Relaxed surfaces of Mg2GaSbO6 (R3)

Miller indices refer to the conventional cell with roughly a = 5.1 Å, c = 13.6 Å. A slab's termination, or an adsorbate's site, needn't be the most stable one. Unless it was free, the lattice is the bulk crystal's, which may come from another functional.

A (11-20) slab (5 Ga, 10 Mg, 30 O and 5 Sb atoms), relaxed in r2SCAN+rVV10 with the first 16 atoms held:
50
Lattice="5.4196 0 0 0.5946 7.4275 0 0 0 26.5832" pbc="T T F"
O 3.64 0.718 11.427
O 2.186 2.956 11.587
O 5.845 5.667 11.753
O 3.144 5.661 12.274
O 4.899 2.96 12.454
O 0.929 0.728 12.596
Mg 4.33 1.052 13.294
Sb 1.296 2.602 13.294
Mg 4.659 4.787 13.294
Ga 1.658 6.358 13.294
O 1.228 4.432 13.984
O 5.193 6.67 14.144
O 2.838 1.954 14.31
O 5.556 1.947 14.83
O 2.486 6.674 15.011
O 3.936 4.441 15.153
O 4.766 3.365 7.223
O 3.062 6.402 7.281
O 0.24 0.823 7.412
Mg 3.673 0.472 7.773
Mg 3.594 4.662 8.015
Sb 0.776 2.595 8.166
Ga 1.555 6.677 8.248
O 1.601 4.355 8.596
O 2.485 1.771 8.768
O 5.198 6.587 9.039
O 5.481 2.056 9.878
O 2.435 6.684 9.984
O 3.9 4.42 10.05
Mg 1.863 4.756 10.636
Mg 1.631 1.102 10.708
Sb 4.291 6.297 10.733
Ga 4.033 2.675 10.827
Mg 1.673 1.083 15.83
Mg 1.95 4.758 15.796
Sb 4.302 6.316 15.85
Ga 4.119 2.647 15.916
O 3.658 0.719 16.538
O 2.246 2.974 16.618
O 5.851 5.594 16.766
O 3.144 5.698 17.462
O 0.941 0.791 17.707
O 4.916 2.94 17.738
Ga 1.493 6.342 18.261
Sb 1.459 2.646 18.352
Mg 4.223 0.959 18.481
Mg 4.725 4.889 18.553
O 1.25 4.404 19.082
O 5.367 6.665 19.194
O 2.808 1.936 19.425

A (11-20) slab (7 Ga, 14 Mg, 42 O and 7 Sb atoms), relaxed in r2SCAN+rVV10 with the first 24 atoms held:
70
Lattice="5.4196 0 0 0.5946 7.4275 0 0 0 31.6969" pbc="T T F"
Mg 4.33 1.052 13.294
Sb 1.296 2.602 13.294
Mg 4.659 4.787 13.294
Ga 1.658 6.358 13.294
O 1.228 4.432 13.984
O 5.193 6.67 14.144
O 2.838 1.954 14.31
O 5.556 1.947 14.83
O 2.486 6.674 15.011
O 3.936 4.441 15.153
Mg 1.652 1.073 15.85
Ga 4.07 2.644 15.85
Mg 1.917 4.766 15.85
Sb 4.303 6.316 15.85
O 3.64 0.718 16.541
O 2.186 2.956 16.701
O 5.845 5.667 16.866
O 3.144 5.661 17.387
O 4.899 2.96 17.567
O 0.929 0.728 17.71
Mg 4.33 1.052 18.407
Sb 1.296 2.602 18.407
Mg 4.659 4.787 18.407
Ga 1.658 6.358 18.407
O 4.715 3.379 7.211
O 3.003 6.402 7.274
O 0.17 0.83 7.404
Mg 3.615 0.469 7.755
Mg 3.537 4.664 8.01
Sb 0.718 2.601 8.154
Ga 1.503 6.693 8.243
O 1.552 4.355 8.586
O 2.416 1.761 8.724
O 5.15 6.595 9.034
O 5.445 2.081 9.887
O 3.864 4.428 10.05
O 2.391 6.683 9.986
Mg 1.821 4.757 10.61
Mg 1.608 1.119 10.679
Sb 4.251 6.304 10.732
Ga 4.026 2.708 10.869
O 3.581 0.745 11.395
O 2.163 2.965 11.544
O 5.805 5.644 11.737
O 3.133 5.656 12.295
O 4.876 2.971 12.527
O 0.91 0.742 12.586
O 1.234 4.438 19.076
O 5.196 6.673 19.26
O 2.835 1.943 19.4
O 5.565 1.966 19.972
O 2.499 6.662 20.141
O 3.96 4.437 20.297
Mg 1.689 1.083 20.943
Mg 1.959 4.752 20.901
Sb 4.317 6.315 20.978
Ga 4.135 2.648 21.055
O 3.671 0.722 21.659
O 2.262 2.973 21.734
O 0.452 5.594 21.886
O 3.169 5.701 22.593
O 0.956 0.791 22.82
O 4.931 2.939 22.873
Ga 1.516 6.342 23.38
Sb 1.477 2.643 23.471
Mg 4.242 0.956 23.605
Mg 4.747 4.89 23.682
O 1.274 4.402 24.2
O 5.394 6.665 24.317
O 2.821 1.927 24.545
